Relaxed surfaces of Rh3In5TeGa (Fmm2)

Miller indices refer to the conventional cell with roughly a = 13.2 Å, b = 13.2 Å, c = 9.3 Å. A slab's termination, or an adsorbate's site, needn't be the most stable one. Unless it was free, the lattice is the bulk crystal's, which may come from another functional.

A (100) slab (4 Ga, 20 In, 12 Rh and 4 Te atoms), relaxed in r2SCAN:
40
Lattice="8.0578 0 0 -2.6797 7.5992 0 0 0 27.5562" pbc="T T F"
In 3.896 0.026 7.429
Te 4.475 6.167 8.111
Rh 6.234 1.034 8.283
Rh -0.955 6.411 8.26
Ga 0.734 1.049 8.644
In 4.223 2.763 8.908
In 1.094 4.699 8.886
Rh 1.779 2.522 10.408
Rh 3.488 4.912 10.414
In 6.244 5.051 10.435
In 7.11 2.358 10.513
In 2.706 7.496 10.505
In -0.143 7.54 10.604
In 3.968 2.693 12.072
In 1.219 4.658 12.064
Ga 0.745 1.108 12.471
Te 4.416 6.213 12.694
Rh 6.226 1.118 12.824
Rh -1.014 6.247 12.825
In 6.629 3.667 13.761
In 1.26 7.467 13.795
Rh 4.354 2.447 14.731
Rh 0.857 4.918 14.732
Te 1.726 2.413 14.862
Ga 3.434 4.908 15.085
In 6.588 0.858 15.492
In -1.4 6.493 15.484
In 5.225 3.741 16.953
In 1.741 6.158 17.043
Rh 0.799 1.112 17.142
In 3.555 1.251 17.121
In 0.017 3.697 17.051
Rh 4.468 6.322 17.148
In -1.146 6.563 18.649
In 6.462 0.899 18.67
Ga 3.423 4.848 18.912
Rh 4.413 2.612 19.296
Rh 0.865 4.834 19.273
Te 1.785 2.367 19.446
In 6.585 3.825 20.127

A (100) slab (4 Ga, 20 In, 12 Rh and 4 Te atoms), relaxed in r2SCAN with the first 14 atoms held:
40
Lattice="8.0578 0 0 -2.6797 7.5992 0 0 0 26.6013" pbc="T T F"
In 6.598 0.872 12.068
In -1.371 6.513 12.068
Ga 3.486 4.926 12.489
Te 1.74 2.458 12.674
Rh 4.374 2.457 12.823
Rh 0.863 4.942 12.823
In 6.639 3.689 13.778
In 1.271 7.488 13.778
Rh 6.232 1.143 14.733
Rh -0.995 6.257 14.733
Te 4.429 6.258 14.882
Ga 0.797 1.127 15.067
In 3.997 2.713 15.488
In 1.229 4.672 15.488
In 6.561 3.902 7.404
In 1.498 7.485 7.404
Te 1.765 2.494 8.112
Rh 4.456 2.505 8.172
Rh 0.881 5.036 8.172
Ga 3.473 4.907 8.506
In 6.602 1.002 8.94
In -1.251 6.559 8.94
Rh 0.841 1.188 10.418
Rh 4.492 6.347 10.401
In 3.573 1.255 10.451
In 5.195 3.744 10.548
In -0.004 3.787 10.451
In 1.804 6.144 10.548
In 7.143 2.393 16.999
In -0.119 7.532 16.999
Rh 3.471 4.905 17.106
In 6.183 5.058 17.086
In 2.714 7.513 17.086
Rh 1.802 2.547 17.179
In 4.22 2.643 18.665
In 1.089 4.859 18.665
Ga 0.749 1.059 18.836
Rh 6.39 1.036 19.223
Rh -1.148 6.371 19.223
Te 4.326 6.112 19.465

A (311) slab (6 Ga, 30 In, 18 Rh and 6 Te atoms), relaxed in r2SCAN with the first 24 atoms held:
60
Lattice="8.0578 0 0 -0.0094 13.1757 0 0 0 25.8072" pbc="T T F"
In 3.909 3.332 10.936
In 5.286 0.019 11.015
In 2.436 0.076 10.981
In 3.988 10.029 11.007
In 1.261 5.04 11.923
In 1.22 8.334 11.99
Rh 7.054 6.584 12.131
In 7.155 11.213 12.163
Te 7.108 2.264 12.256
Te 4.419 6.658 12.261
Rh 1.777 10.992 12.291
Rh 1.685 2.339 12.385
Ga 0.797 0.036 13.334
Rh 3.542 4.435 13.378
Rh 3.5 8.886 13.512
In 6.27 8.869 13.522
Rh 6.232 0.189 13.631
Ga 6.166 4.616 13.658
In 3.95 1.753 13.828
In 3.988 11.628 13.765
In 1.22 9.933 14.748
In 1.308 3.455 14.819
In 2.597 6.62 14.826
In 7.805 6.678 14.793
In 6.888 3.719 7.284
In 5.067 6.714 7.388
In 3.761 1.746 8.203
In 1.772 4.751 8.194
In 3.828 11.562 8.221
Te 1.709 8.713 8.281
Te 7.116 0.015 8.424
Rh 4.47 4.406 8.53
Rh 1.683 13.145 8.458
Rh 4.299 8.885 8.679
Ga 3.368 6.655 9.63
Rh 6.193 11.005 9.582
In 0.86 2.305 9.662
Rh 6.142 2.266 9.698
Rh 0.839 6.759 9.846
In 6.688 8.347 9.829
Ga 0.8 11.054 9.802
In 6.669 5.051 9.996
In 6.55 1.732 15.807
Rh 4.346 0.033 15.921
Te 1.655 0.167 15.922
In 4.43 4.451 16.004
Rh 7.144 4.447 16.141
Te 4.452 8.876 16.132
In 6.517 11.63 16.074
Rh 7.086 8.912 16.183
Ga 6.096 6.626 16.968
Rh 0.886 11.025 17.122
Rh 0.795 2.311 17.245
Ga 3.302 11.388 17.234
Rh 3.533 6.711 17.282
In 1.522 4.931 17.646
In 1.323 8.355 17.629
In 3.54 1.992 17.716
In 6.485 3.082 18.524
In 0.34 13.171 18.676

A (101) slab (6 Ga, 30 In, 18 Rh and 6 Te atoms), relaxed in r2SCAN with the first 24 atoms held:
60
Lattice="8.083 0 0 0 13.1545 0 0 0 25.8009" pbc="T T F"
In 1.439 3.289 10.941
In 1.439 9.866 10.941
Te 0.064 6.577 10.976
Ga 2.96 6.577 11.02
In 6.781 1.696 11.863
In 6.781 11.459 11.863
In 4.633 4.538 12.144
In 4.633 8.617 12.144
Te 1.869 0 12.247
Rh 4.585 0 12.212
Rh 7.393 4.426 12.305
Rh 7.393 8.728 12.305
Ga 6.255 6.577 13.341
Rh 0.872 2.151 13.405
Rh 0.872 11.004 13.405
In 3.654 2.25 13.534
In 3.654 10.905 13.534
Rh 3.622 6.577 13.58
In 1.494 4.882 13.832
In 1.494 8.273 13.832
In 6.841 3.289 14.746
In 6.841 9.866 14.746
Ga 0.279 0 14.825
Te 5.467 0 14.781
Te 2.494 0 7.281
In 1.178 4.82 8.124
In 1.178 8.335 8.124
In 7.39 1.951 8.347
In 7.39 11.204 8.347
Te 4.519 6.577 8.383
Rh 1.959 2.158 8.581
Rh 7.251 6.577 8.557
Rh 1.959 10.997 8.581
Ga 0.91 0 9.647
Rh 3.468 4.456 9.6
Rh 3.468 8.698 9.6
In 6.237 4.316 9.651
In 6.237 8.839 9.651
Rh 6.407 0 9.841
In 4.253 1.695 9.844
In 4.253 11.459 9.844
In 4.059 4.94 15.716
In 4.059 8.215 15.716
Rh 1.831 6.577 15.939
Te 7.29 6.577 15.885
In 1.908 2.234 15.99
In 1.908 10.921 15.99
Rh 4.694 2.14 16.115
Rh 4.694 11.015 16.115
Ga 3.492 0 16.914
Rh 0.945 0 17.18
Rh 6.298 4.419 17.192
Rh 6.298 8.736 17.192
In 7.058 1.786 17.558
In 7.058 11.368 17.558
In 0.966 4.642 17.686
In 0.966 8.512 17.686
Ga 5.89 6.577 18.348
In 3.941 3.569 18.464
In 3.941 9.586 18.464

A (010) slab (4 Ga, 20 In, 12 Rh and 4 Te atoms), relaxed in r2SCAN:
40
Lattice="8.083 0 0 -2.7216 7.611 0 0 0 27.4945" pbc="T T F"
In 6.667 3.913 7.442
In 0.967 1.363 8.093
In 4.537 6.523 8.395
Rh 6.339 1.467 8.464
Rh -0.895 6.269 8.458
In 4.081 2.844 8.841
In 1.377 4.933 8.873
Te 2.77 0.095 10.416
Rh 3.594 5.074 10.426
Ga 5.647 0.056 10.483
Te -0.776 2.633 10.533
Rh 1.894 2.667 10.471
Ga -1.889 5.301 10.534
In 4.076 2.992 12.172
In 1.481 4.842 12.169
In 4.589 6.532 12.512
Rh 6.257 1.456 12.629
Rh -0.713 6.37 12.586
In 0.972 1.304 12.718
In 4.139 0.122 13.737
In -1.264 3.928 13.758
In 3.653 5.109 14.777
Rh 4.689 2.565 14.908
Rh 0.855 5.262 14.866
In 1.908 2.727 14.982
In 6.884 1.037 15.326
In -1.326 6.798 15.323
Ga 3.513 1.495 16.96
Ga 0.244 3.861 17.011
Te 1.904 6.439 16.961
Rh 4.574 6.472 17.024
Rh 0.914 1.268 17.068
Te 5.45 3.901 17.079
In 6.779 1.127 18.621
In -1.321 6.649 18.654
Rh 4.507 2.464 19.037
Rh 0.937 5.272 19.031
In 1.857 2.718 19.1
In 3.648 5.169 19.402
In 3.986 0.107 20.053

A (111) slab (4 Ga, 20 In, 12 Rh and 4 Te atoms), relaxed in r2SCAN with the first 14 atoms held:
40
Lattice="8.0578 0 0 -2.6891 7.6226 0 0 0 26.5182" pbc="T T F"
In 6.686 1.1 11.062
In -1.418 6.754 11.055
In 1.796 2.704 11.471
Ga 3.486 5.02 11.486
Rh 4.475 2.577 11.692
Rh 0.863 5.301 11.666
In 6.686 3.864 12.651
In 3.918 0.124 12.76
In 0.911 1.353 13.82
Rh 6.198 1.363 13.803
Rh -0.995 6.302 13.758
Te 4.429 6.431 13.833
In 3.918 2.888 14.349
In 1.271 4.86 14.349
Te 1.593 2.591 7.075
In 3.621 5.079 7.194
Rh 4.158 2.371 7.423
Rh 0.901 5.113 7.46
In -1.319 6.578 7.817
In 6.496 1.199 7.863
Rh 0.84 1.206 9.288
In 5.139 3.862 9.417
In -0.059 3.798 9.509
Te 1.756 6.453 9.466
Rh 4.385 6.53 9.466
Ga 3.394 1.512 9.557
In 2.489 0.102 15.968
Te 7.106 2.657 15.996
Rh 3.569 5.059 15.978
In 5.334 0.046 16.053
Rh 1.686 2.746 16.128
Ga -1.886 5.388 16.07
In 3.977 2.906 17.589
In 1.298 4.995 17.572
Ga 0.773 1.196 18.028
Rh 6.25 1.499 18.212
Rh -0.89 6.438 18.236
In 4.465 6.502 18.198
In 4.03 0.139 19.062
In -1.375 3.969 19.115

A (011) slab (6 Ga, 30 In, 18 Rh and 6 Te atoms), relaxed in r2SCAN with the first 20 atoms held:
60
Lattice="8.0578 0 0 0 13.2162 0 0 0 24.8445" pbc="T T F"
In 1.22 5.014 10.97
In 1.22 8.202 10.97
Ga 3.477 2.015 11.224
Rh 0.853 2.349 11.24
Rh 0.853 10.867 11.24
Ga 3.477 11.201 11.224
Rh 3.5 6.608 11.256
In 6.27 6.608 11.275
In 1.786 0 12.365
Rh 4.466 0 12.621
Rh 7.054 4.259 12.554
Te 4.419 4.408 12.555
Te 4.419 8.808 12.555
Rh 7.054 8.957 12.554
In 6.677 1.594 12.81
In 6.677 11.622 12.81
In 1.261 3.304 13.786
In 7.805 6.608 13.808
In 1.261 9.912 13.786
In 2.597 6.608 13.875
In 5.874 6.608 6.942
In 6.658 1.566 7.223
In 6.658 11.651 7.223
In 3.616 0 7.374
Rh 0.797 0 7.625
Rh 6.078 4.127 7.638
Rh 6.078 9.089 7.638
Ga 0.188 5.06 7.94
Ga 0.188 8.157 7.94
Te 1.753 2.214 8.708
Te 1.753 11.002 8.708
Rh 4.374 2.284 8.816
Rh 4.374 10.932 8.816
In 3.868 4.965 8.9
Rh 1.744 6.608 8.921
In 3.868 8.251 8.9
In 5.137 0 10.03
In 8.004 0 10.116
In 6.584 3.278 10.067
In 6.584 9.938 10.067
In 3.902 1.599 14.752
In 3.902 11.617 14.752
In 0.78 0 15.016
Rh 6.128 0 15.06
Rh 3.538 4.293 15.08
Ga 6.222 4.516 15.06
Ga 6.222 8.7 15.06
Rh 3.538 8.923 15.08
Rh 1.684 2.315 16.25
In 4.496 6.608 16.183
Rh 1.684 10.901 16.25
Rh 7.139 6.608 16.316
Te 7.085 2.176 16.503
Te 7.085 11.04 16.503
In 1.224 5.013 16.565
In 1.224 8.203 16.565
In 2.208 0 17.61
In 3.853 3.172 17.63
In 3.853 10.045 17.63
In 5.218 0 17.697

A (131) slab (6 Ga, 30 In, 18 Rh and 6 Te atoms), relaxed in r2SCAN with the first 20 atoms held:
60
Lattice="8.083 0 0 -0.0409 13.1757 0 0 0 24.8771" pbc="T T F"
In 6.855 3.325 10.969
Ga 0.238 6.609 11.035
Te 5.426 6.647 11.012
In 6.74 10.022 11.025
In 1.379 1.734 11.886
In 1.398 11.616 11.945
In 6.335 0.01 12.24
Ga 3.533 4.597 12.193
Rh 0.831 8.913 12.189
Rh 3.552 0.171 12.261
Rh 0.9 4.391 12.312
In 3.613 8.851 12.339
In 1.912 6.653 13.363
Te 4.55 2.248 13.547
Rh 7.266 2.278 13.53
Rh 4.672 6.569 13.54
Rh 7.352 11.002 13.612
In 4.592 11.198 13.628
In 6.801 8.319 13.845
In 6.855 5.018 13.908
Te 2.411 12.763 7.116
In 4.245 10.265 7.177
In 3.848 3.028 7.297
Ga 5.675 0.061 7.597
In 0.861 2.2 7.95
In 6.993 4.941 8.232
In 6.879 8.391 8.229
Rh 6.207 2.325 8.425
In 3.629 6.603 8.389
Rh 6.321 11.073 8.601
Ga 0.665 11.258 8.551
Rh 0.819 6.725 8.67
Rh 2.02 0.016 9.747
In 7.445 0.261 9.701
Te 1.878 8.893 9.701
Rh 4.562 8.918 9.714
Rh 4.678 4.424 9.813
In 1.921 4.482 9.775
In 4.095 1.755 10.082
In 4.145 11.641 10.146
In 1.405 3.38 14.731
In 1.47 9.913 14.674
Te 0.038 0.052 14.771
Ga 2.899 13.164 14.792
Rh 6.295 6.754 15.942
In 4.093 8.292 15.921
Rh 3.526 2.199 15.957
In 4.199 4.994 15.992
Rh 3.585 11.003 16.083
Ga 6.227 11.002 16.055
In 6.265 2.266 16.266
In 1.229 6.644 16.327
Rh 1.888 4.191 17.134
Rh 1.766 9.091 17.071
In 4.575 0.006 17.206
Rh 7.272 13.098 17.181
In 7.364 4.729 17.35
Te 7.271 8.726 17.423
In 1.359 1.616 17.608
In 1.398 11.645 17.65

A (331) slab (8 Ga, 40 In, 24 Rh and 8 Te atoms), relaxed in r2SCAN with the first 36 atoms held:
80
Lattice="9.3235 0 0 -4.6399 14.7223 0 0 0 27.1112" pbc="T T F"
Rh 0.191 12.906 11.098
Rh 3.226 3.11 11.153
In 4.705 0.874 11.76
In -0.023 8.228 11.757
Rh 0.044 0.02 12.045
Te 1.603 5.002 12.018
In -3.009 9.874 11.989
Te 3.168 9.911 12.022
In -1.544 4.993 12.066
In -2.27 13.359 12.425
In 2.401 13.408 12.572
Ga 1.472 2.093 12.852
In 7.928 2.143 12.86
Rh 4.727 11.913 12.99
Ga 3.299 7.084 13.103
In 6.166 7.119 13.066
In 4.794 3.816 13.24
In 0.065 11.18 13.234
Rh 1.545 8.918 13.85
Rh -0.06 13.844 13.905
Rh 0.191 4.076 14.045
Rh -1.414 9.002 14.101
In 0.065 6.765 14.708
In 4.661 14.12 14.705
In 6.314 1.044 14.937
Te 3.168 1.08 14.969
Rh 4.727 5.911 14.993
Te -3.037 10.894 14.966
In 3.14 10.884 15.014
In 7.053 4.528 15.373
In 2.401 4.577 15.52
In 3.288 8.035 15.808
Ga 6.155 7.985 15.8
Rh 4.727 3.082 15.937
In 1.526 13.011 16.014
Ga -1.341 12.976 16.05
In 1.752 9.938 7.359
Ga -1.589 10.035 7.605
In 4.791 14.186 7.604
Rh -3.166 11.821 8.111
Rh -0.201 2.035 8.348
Rh 3.298 11.863 8.313
In -1.403 13.77 8.641
In 4.51 2.04 8.843
In 4.736 9.65 8.779
In 1.593 4.038 9.006
Te 7.74 4.155 9.002
Te 1.576 13.716 8.95
Rh 0.028 8.92 9.095
In 2.288 7.41 9.516
In -2.294 7.531 9.604
Ga 1.479 10.979 9.989
In 1.564 1.169 10.118
Rh 0.001 6.073 10.098
In -1.387 11.093 10.079
Ga 7.871 1.174 10.233
In 4.689 5.307 10.407
In 4.798 12.624 10.357
Rh 4.596 7.907 10.845
Rh 6.171 3.031 10.864
In 0.176 9.717 16.101
In 0.093 2.375 16.251
Rh -0.028 5.095 16.721
Rh 1.519 0.033 16.807
Rh 4.824 10.003 16.968
Rh 7.89 0.181 17.087
In 4.688 12.598 17.615
In 4.528 5.428 17.724
Te 6.281 2.141 17.947
Rh 0.102 11.772 17.916
In 3.082 2.045 17.954
Te -1.514 6.882 17.954
In 1.608 6.742 18.12
In 2.446 10.24 18.304
In -2.215 10.372 18.343
Rh 0.08 8.933 18.544
Ga 1.436 13.812 18.593
In -1.516 13.724 18.798
In 0.136 0.797 19.321
Rh 4.831 0.856 19.604
